Relaxed structures from a DFT study of Mg on Ga's site at the perfect screw dislocation in GaAs (F-43m)

They can include metastable forms and reference structures, such as a clean host or a free molecule. Learned potentials proposed many of the starting structures, and made any amorphous part.

The defect in the dipole's cell (As288Ga287Mg, charge -1), relaxed in r2SCAN:
576
Lattice="21.2493 -19.6576 2.0034 20.655 19.6576 -2.0062 0 0 16.0337" pbc="T T T"
Ga 30.105 10.234 -0.973
As 27.775 9.469 -0.758
Ga 13.841 6.889 -0.672
As 13.845 9.341 -0.739
As 25.463 6.191 -0.567
Ga 16.157 10.178 -0.593
Ga 23.124 10.264 -0.569
As 16.155 12.633 -0.556
Ga 25.429 13.561 -0.594
As 18.513 6.123 -0.504
Ga 20.824 6.964 -0.489
As 20.811 9.421 -0.529
As 23.114 12.721 -0.507
Ga 18.462 13.476 -0.471
Ga 18.544 3.669 -0.362
As 18.442 15.93 -0.323
Ga 20.739 16.786 -0.295
Ga 40.728 0.403 0.025
As 20.661 19.235 -0.031
Ga 5.789 0.486 0.111
Ga 29.952 0.587 0.253
Ga 14.121 -2.955 0.379
As 5.688 2.925 0.384
Ga 35.973 3.605 0.43
Mg 28.057 -2.766 0.644
As 33.668 2.732 0.598
Ga 8.004 3.7 0.62
As 11.851 -3.882 0.691
As 8.01 6.164 0.734
As 30.4 -6.941 0.848
Ga 11.81 -6.297 0.771
Ga 31.286 6.956 0.904
As 10.337 9.399 0.989
As 31.29 9.415 0.981
As 9.459 -6.967 1.118
Ga 10.332 6.941 1.065
Ga 32.705 -6.137 1.208
As 28.94 6.257 1.214
Ga 12.666 10.175 1.217
As 32.693 -3.654 1.298
As 12.729 2.782 1.331
Ga 28.947 3.833 1.288
Ga 26.615 10.282 1.29
As 15.02 6.089 1.378
Ga 24.302 7.003 1.446
As 17.326 9.378 1.428
As 24.295 9.459 1.419
As 26.615 12.744 1.362
Ga 14.98 13.451 1.434
Ga 7.04 -2.765 1.527
Ga 15.033 3.632 1.521
As 21.992 6.156 1.523
Ga 17.334 6.921 1.477
Ga 19.638 10.218 1.476
As 19.626 12.673 1.528
Ga 21.934 13.517 1.522
As 4.739 -3.637 1.584
Ga 35.021 -2.93 1.583
As 26.653 2.928 1.579
As 10.712 -0.567 1.659
As 19.713 2.85 1.679
Ga 22.017 3.698 1.66
As 21.9 15.97 1.681
Ga 26.609 0.452 1.829
As 34.884 -0.482 1.904
Ga 12.947 0.368 1.917
As 17.504 -0.454 2.022
As 24.342 -0.403 1.966
Ga 2.282 0.441 2.003
Ga 19.8 0.401 1.965
Ga 37.208 0.373 2.005
As 6.957 -0.33 2.095
As 20.006 -16.805 2.292
Ga 22.308 -15.95 2.307
As 22.167 -3.693 2.296
Ga 17.568 -2.905 2.272
Ga 24.472 -2.859 2.287
As 22.284 -13.497 2.443
As 19.916 -6.99 2.441
Ga 22.228 -6.145 2.441
As 15.266 -3.752 2.401
As 37.166 2.815 2.386
Ga 4.533 3.734 2.406
Ga 17.621 -12.745 2.491
Ga 24.596 -12.656 2.517
As 17.616 -10.287 2.542
As 24.595 -10.201 2.545
Ga 19.929 -9.445 2.491
Ga 15.278 -6.206 2.537
As 15.306 -13.586 2.589
As 26.919 -6.894 2.598
Ga 10.611 -2.913 2.611
Ga 26.909 -9.344 2.678
As 29.383 -3.703 2.736
As 9.176 3.014 2.722
Ga 32.468 3.627 2.738
Ga 12.964 -9.476 2.758
As 12.967 -7.026 2.772
Ga 29.275 -6.133 2.842
As 32.473 6.096 2.833
Ga 30.021 0.575 2.872
Ga 30.11 10.249 3.038
Ga 9.076 0.609 3.067
As 11.525 6.105 3.14
As 33.921 -7.032 3.205
Ga 8.288 -6.098 3.187
As 30.124 2.987 3.238
Ga 11.526 3.64 3.23
Ga 13.843 6.916 3.339
Ga 27.779 7.012 3.273
As 13.834 9.376 3.273
As 27.782 9.468 3.268
As 8.313 -3.627 3.361
Ga 31.611 -2.96 3.424
As 25.463 6.199 3.448
Ga 16.153 10.19 3.415
Ga 23.121 10.256 3.44
Ga 25.426 13.551 3.407
As 18.505 6.111 3.504
Ga 20.817 6.957 3.517
As 20.809 9.413 3.478
As 16.146 12.646 3.452
As 23.112 12.712 3.499
Ga 18.455 13.485 3.539
As 36.221 -3.752 3.57
Ga 3.544 -2.831 3.648
As 16.219 2.809 3.585
Ga 18.532 3.655 3.647
Ga 25.484 3.744 3.563
Ga 38.52 -2.905 3.697
As 23.185 2.888 3.684
As 18.426 15.941 3.688
Ga 20.726 16.794 3.718
As 27.899 -0.371 3.829
As 38.453 -0.453 3.946
As 3.386 -0.392 3.99
As 20.962 -0.423 3.994
Ga 16.266 0.37 3.965
Ga 23.246 0.434 3.951
Ga 40.744 0.404 4
As 20.635 19.242 3.994
As 13.937 -0.484 4.068
Ga 5.653 0.442 4.075
Ga 33.888 0.359 4.058
As 23.48 -16.769 4.286
Ga 18.822 -15.998 4.327
As 18.725 -3.728 4.296
Ga 21.023 -2.874 4.268
As 31.662 -0.586 4.313
Ga 18.758 -6.182 4.439
As 25.697 -3.64 4.372
Ga 14.077 -2.928 4.387
As 5.709 2.909 4.394
As 18.799 -13.542 4.473
As 25.761 -13.472 4.528
Ga 21.112 -12.695 4.456
As 21.105 -10.239 4.497
Ga 23.421 -9.395 4.532
As 16.449 -7.023 4.528
As 23.413 -6.94 4.471
Ga 28.025 -2.811 4.473
Ga 35.978 3.63 4.455
Ga 14.14 -12.766 4.64
Ga 16.453 -9.478 4.563
Ga 25.734 -6.095 4.557
As 33.676 2.779 4.641
Ga 28.075 -12.651 4.7
As 14.142 -10.313 4.711
As 28.078 -10.202 4.706
As 11.742 -3.662 4.677
Ga 7.998 3.834 4.681
Ga 11.757 -6.147 4.772
As 7.989 6.254 4.759
As 30.43 -7.01 4.894
Ga 31.279 6.934 4.903
Ga 30.413 -9.45 4.96
As 10.348 9.394 5.013
As 31.285 9.397 4.983
As 9.449 -6.944 5.136
Ga 10.339 6.942 5.081
Ga 32.775 -6.315 5.219
As 28.96 6.155 5.231
As 32.843 -3.901 5.33
Ga 28.958 3.684 5.337
Ga 12.672 10.173 5.265
Ga 26.602 10.291 5.297
As 12.722 2.731 5.369
As 15.014 6.071 5.381
As 17.325 9.374 5.431
As 24.29 9.455 5.43
As 26.599 12.743 5.374
Ga 7.059 -2.808 5.5
Ga 15.03 3.606 5.537
As 21.986 6.156 5.531
Ga 17.329 6.915 5.484
Ga 24.295 6.998 5.458
Ga 19.639 10.217 5.482
As 19.631 12.675 5.53
Ga 14.986 13.441 5.461
Ga 21.941 13.523 5.526
As 4.746 -3.653 5.583
Ga 35.096 -2.961 5.608
As 26.643 2.91 5.572
Ga 9.04 0.556 5.673
As 19.71 2.85 5.684
Ga 22.015 3.701 5.664
As 21.913 15.978 5.68
Ga 26.753 0.461 5.824
As 35.14 -0.509 5.935
Ga 19.783 0.399 5.942
As 17.498 -0.462 5.969
As 6.831 -0.388 6.025
As 24.441 -0.385 5.974
Ga 2.275 0.442 6.049
Ga 37.378 0.376 6.019
Ga 12.851 0.327 6.131
As 20.006 -16.806 6.294
Ga 22.308 -15.957 6.309
As 22.212 -3.681 6.299
Ga 17.554 -2.91 6.27
Ga 24.524 -2.83 6.328
As 22.286 -13.502 6.449
As 15.256 -3.762 6.384
As 37.194 2.812 6.387
Ga 4.53 3.733 6.388
Ga 17.627 -12.734 6.502
Ga 24.598 -12.658 6.526
Ga 19.937 -9.436 6.502
As 19.928 -6.98 6.454
Ga 15.274 -6.216 6.533
Ga 22.243 -6.136 6.454
As 15.314 -13.569 6.61
As 17.622 -10.277 6.555
As 24.59 -10.205 6.553
As 26.903 -6.927 6.609
As 29.229 -3.661 6.629
Ga 12.957 -9.484 6.731
Ga 26.911 -9.382 6.682
As 12.956 -7.029 6.719
As 9.171 2.868 6.654
Ga 29.228 -6.118 6.801
Ga 10.607 -3.015 6.824
Ga 32.429 3.636 6.781
As 32.457 6.103 6.848
As 31.649 -0.595 6.909
Ga 30.104 10.231 7.042
As 10.695 -0.59 7.082
As 11.513 6.09 7.146
Ga 8.266 -6.106 7.208
Ga 31.566 -3.02 7.186
Ga 11.483 3.632 7.209
Ga 27.772 7.015 7.243
As 33.923 -7.035 7.288
As 30.121 2.863 7.327
Ga 13.844 6.882 7.347
As 13.85 9.335 7.282
As 27.774 9.464 7.258
As 8.269 -3.649 7.401
As 25.465 6.176 7.446
Ga 16.161 10.174 7.425
Ga 23.122 10.268 7.447
Ga 25.429 13.562 7.423
As 18.511 6.123 7.513
Ga 20.822 6.964 7.527
As 20.811 9.421 7.488
As 16.16 12.629 7.464
As 23.113 12.724 7.51
Ga 18.466 13.475 7.547
As 36.229 -3.763 7.621
Ga 3.561 -2.822 7.648
As 16.241 2.815 7.601
Ga 25.488 3.716 7.587
Ga 38.521 -2.908 7.727
As 23.178 2.884 7.687
Ga 18.541 3.67 7.655
As 18.449 15.929 7.695
Ga 20.744 16.787 7.722
As 27.785 -0.397 7.946
Ga 33.8 0.321 7.859
Ga 23.235 0.431 7.932
As 38.451 -0.46 8.02
As 3.485 -0.379 8.003
As 20.935 -0.421 7.985
Ga 16.428 0.379 7.968
Ga 40.73 0.404 8.042
As 20.663 19.235 7.986
As 14.186 -0.506 8.055
Ga 5.788 0.486 8.128
As 23.473 -16.765 8.299
Ga 18.835 -15.988 8.336
As 18.723 -3.72 8.296
Ga 21.03 -2.87 8.264
Ga 29.991 0.546 8.322
Ga 18.752 -6.175 8.446
As 25.701 -3.654 8.404
Ga 14.116 -2.956 8.396
As 5.688 2.925 8.401
Ga 35.976 3.606 8.447
As 18.808 -13.536 8.48
As 25.765 -13.469 8.539
Ga 21.118 -12.693 8.462
As 21.109 -10.239 8.505
Ga 23.423 -9.397 8.543
As 16.439 -7.015 8.536
As 23.413 -6.944 8.484
Ga 28.02 -2.815 8.517
Ga 16.445 -9.472 8.573
Ga 25.732 -6.107 8.575
As 33.67 2.731 8.618
Ga 8.004 3.698 8.637
Ga 14.127 -12.749 8.652
Ga 28.073 -12.629 8.745
As 14.123 -10.285 8.72
As 28.078 -10.181 8.735
As 11.848 -3.883 8.708
Ga 11.808 -6.299 8.788
As 8.01 6.162 8.752
As 30.408 -6.953 8.875
Ga 31.284 6.953 8.919
Ga 30.414 -9.415 8.959
As 10.341 9.391 9.007
As 31.289 9.412 8.997
As 9.457 -6.97 9.134
Ga 10.333 6.934 9.084
Ga 32.715 -6.15 9.23
As 28.939 6.252 9.227
Ga 12.669 10.171 9.235
As 32.7 -3.665 9.331
Ga 28.948 3.827 9.301
Ga 26.615 10.282 9.304
As 12.729 2.781 9.35
As 15.021 6.087 9.397
As 17.328 9.376 9.447
As 24.294 9.459 9.431
As 26.615 12.744 9.378
Ga 7.04 -2.764 9.543
Ga 15.033 3.63 9.54
As 21.991 6.155 9.537
Ga 17.335 6.92 9.495
Ga 24.301 7.003 9.454
Ga 19.639 10.217 9.494
As 19.628 12.673 9.546
Ga 14.983 13.447 9.452
Ga 21.935 13.518 9.54
As 4.739 -3.636 9.601
Ga 35.031 -2.93 9.609
As 26.66 2.902 9.585
As 10.711 -0.568 9.675
As 19.711 2.85 9.694
Ga 22.015 3.697 9.676
As 21.902 15.97 9.699
As 34.888 -0.483 9.925
Ga 12.946 0.367 9.934
Ga 26.61 0.427 9.903
As 17.502 -0.454 10.036
As 24.338 -0.4 9.992
Ga 2.283 0.442 10.021
Ga 19.797 0.401 9.981
Ga 37.213 0.373 10.023
As 6.957 -0.33 10.112
As 20.007 -16.804 10.308
Ga 22.309 -15.949 10.324
As 22.197 -3.69 10.304
Ga 17.565 -2.905 10.286
As 15.264 -3.753 10.416
Ga 24.506 -2.841 10.35
As 37.167 2.815 10.403
Ga 4.534 3.735 10.423
As 22.284 -13.496 10.46
Ga 17.623 -12.744 10.507
Ga 24.596 -12.656 10.534
Ga 19.933 -9.443 10.508
As 19.922 -6.987 10.457
Ga 22.234 -6.142 10.463
As 15.307 -13.585 10.606
As 17.618 -10.285 10.558
As 24.594 -10.199 10.565
As 26.912 -6.9 10.629
Ga 15.277 -6.206 10.553
As 29.261 -3.623 10.643
Ga 10.609 -2.913 10.627
Ga 26.91 -9.354 10.7
As 9.176 3.014 10.739
Ga 12.963 -9.477 10.774
As 12.966 -7.027 10.788
Ga 29.247 -6.093 10.819
Ga 32.471 3.634 10.757
Ga 30.011 0.599 10.928
As 32.474 6.102 10.85
Ga 9.076 0.609 11.084
Ga 30.11 10.251 11.053
As 33.924 -7.036 11.228
Ga 8.287 -6.098 11.203
Ga 11.526 3.64 11.249
As 11.525 6.105 11.159
As 30.125 3.008 11.26
Ga 27.78 7.015 11.285
As 13.834 9.377 11.292
As 27.782 9.47 11.282
As 8.312 -3.627 11.377
Ga 31.56 -2.921 11.398
Ga 13.843 6.916 11.358
Ga 16.154 10.189 11.433
Ga 25.426 13.551 11.423
As 18.507 6.111 11.521
As 25.462 6.203 11.451
Ga 20.819 6.956 11.533
As 20.809 9.413 11.495
Ga 23.122 10.255 11.455
As 16.146 12.645 11.471
As 23.113 12.711 11.515
As 36.231 -3.756 11.589
As 16.22 2.808 11.603
Ga 25.481 3.751 11.56
Ga 18.456 13.484 11.557
Ga 38.527 -2.906 11.713
Ga 3.545 -2.83 11.665
As 23.184 2.888 11.697
Ga 18.533 3.654 11.665
As 18.429 15.94 11.706
Ga 20.727 16.794 11.736
As 27.897 -0.337 11.89
As 38.454 -0.454 11.965
As 3.387 -0.391 12.007
As 20.957 -0.424 12.007
Ga 16.266 0.37 11.982
Ga 23.239 0.434 11.983
Ga 40.745 0.404 12.018
As 20.635 19.242 12.011
As 13.937 -0.484 12.084
Ga 5.653 0.444 12.092
Ga 33.891 0.363 12.076
As 23.48 -16.768 12.303
Ga 18.823 -15.998 12.344
As 18.726 -3.728 12.303
Ga 21.025 -2.875 12.273
As 31.658 -0.57 12.336
As 25.698 -3.629 12.418
Ga 14.076 -2.928 12.403
As 5.71 2.911 12.411
As 18.8 -13.541 12.489
As 25.762 -13.471 12.544
Ga 21.112 -12.694 12.473
As 21.105 -10.238 12.514
As 16.449 -7.022 12.543
As 23.413 -6.937 12.492
Ga 18.758 -6.181 12.455
Ga 28.023 -2.781 12.513
Ga 35.98 3.632 12.471
Ga 16.454 -9.477 12.579
Ga 23.421 -9.393 12.553
Ga 25.731 -6.086 12.591
Ga 14.142 -12.764 12.657
Ga 28.075 -12.649 12.718
As 14.143 -10.311 12.727
As 28.077 -10.2 12.727
As 11.742 -3.661 12.693
As 33.678 2.784 12.658
Ga 7.998 3.836 12.697
Ga 11.757 -6.146 12.788
As 7.989 6.257 12.776
As 30.415 -6.982 12.88
Ga 31.282 6.943 12.919
Ga 30.407 -9.427 12.956
As 10.341 9.41 13.018
As 31.287 9.405 12.999
Ga 10.336 6.955 13.091
As 9.449 -6.943 13.151
Ga 32.761 -6.296 13.225
As 28.961 6.173 13.246
As 32.82 -3.882 13.308
Ga 12.666 10.186 13.276
Ga 26.603 10.291 13.313
As 12.722 2.733 13.387
Ga 28.954 3.707 13.357
As 15.015 6.072 13.399
As 17.325 9.374 13.449
As 24.291 9.453 13.445
As 26.599 12.743 13.391
Ga 7.06 -2.808 13.517
As 21.987 6.157 13.546
Ga 17.331 6.915 13.501
Ga 24.297 6.997 13.471
Ga 19.639 10.216 13.499
As 19.631 12.674 13.548
Ga 14.979 13.446 13.474
Ga 21.941 13.521 13.543
As 4.747 -3.653 13.601
Ga 35.081 -2.961 13.61
As 26.628 2.966 13.576
Ga 15.031 3.607 13.555
Ga 9.041 0.557 13.69
As 19.712 2.849 13.7
Ga 22.017 3.702 13.68
As 21.913 15.977 13.698
Ga 26.731 0.543 13.856
As 17.497 -0.462 13.985
As 35.135 -0.511 13.953
As 6.832 -0.387 14.042
As 24.438 -0.382 13.989
Ga 19.781 0.398 13.959
Ga 37.374 0.374 14.036
Ga 12.852 0.328 14.148
Ga 2.275 0.442 14.066
As 20.006 -16.807 14.312
Ga 22.308 -15.957 14.326
As 22.191 -3.679 14.306
Ga 17.557 -2.91 14.282
As 15.258 -3.761 14.398
Ga 24.499 -2.837 14.373
As 37.192 2.81 14.404
Ga 4.53 3.734 14.405
As 22.286 -13.503 14.466
Ga 17.627 -12.734 14.519
Ga 24.597 -12.657 14.542
Ga 19.934 -9.437 14.519
As 19.924 -6.982 14.47
Ga 15.275 -6.214 14.548
Ga 22.236 -6.134 14.474
As 15.314 -13.567 14.627
As 17.621 -10.277 14.571
As 24.59 -10.206 14.572
As 26.902 -6.918 14.632
As 29.207 -3.647 14.614
Ga 12.96 -9.48 14.748
Ga 26.908 -9.37 14.7
As 12.957 -7.026 14.735
As 9.171 2.87 14.671
Ga 29.225 -6.073 14.789
Ga 10.609 -3.014 14.841
Ga 32.438 3.656 14.796
As 31.633 -0.593 14.924
As 32.464 6.118 14.864
As 10.696 -0.589 15.099
Ga 8.267 -6.105 15.225
Ga 31.525 -3.031 15.166
Ga 11.482 3.638 15.223
As 11.51 6.099 15.159
As 33.912 -7.022 15.296
As 30.134 2.901 15.336
Ga 27.772 7.021 15.263
As 8.271 -3.648 15.418
As 36.22 -3.76 15.627
As 16.244 2.815 15.618
Ga 25.481 3.735 15.611
Ga 38.514 -2.908 15.739
Ga 3.56 -2.823 15.666
As 23.177 2.888 15.704
As 27.763 -0.316 15.886
Ga 33.785 0.319 15.872
Ga 23.233 0.433 15.945
As 38.449 -0.46 16.036
As 3.485 -0.379 16.02
As 20.933 -0.42 16.002
Ga 16.429 0.379 15.986
As 14.187 -0.505 16.072
As 23.473 -16.765 16.316
As 18.716 -3.72 16.312
Ga 21.02 -2.871 16.278
Ga 18.833 -15.991 16.353
As 25.659 -3.657 16.402
As 18.804 -13.54 16.497
Ga 21.113 -12.699 16.479
As 21.101 -10.248 16.521
As 23.399 -6.962 16.5
Ga 18.75 -6.175 16.463
As 25.765 -13.469 16.556
Ga 16.446 -9.47 16.589
Ga 23.412 -9.407 16.56
As 16.438 -7.013 16.553
Ga 25.698 -6.081 16.581
Ga 14.132 -12.741 16.669
As 14.125 -10.279 16.736
As 28.079 -10.177 16.749
Ga 28.072 -12.623 16.761
Ga 30.412 -9.398 16.968
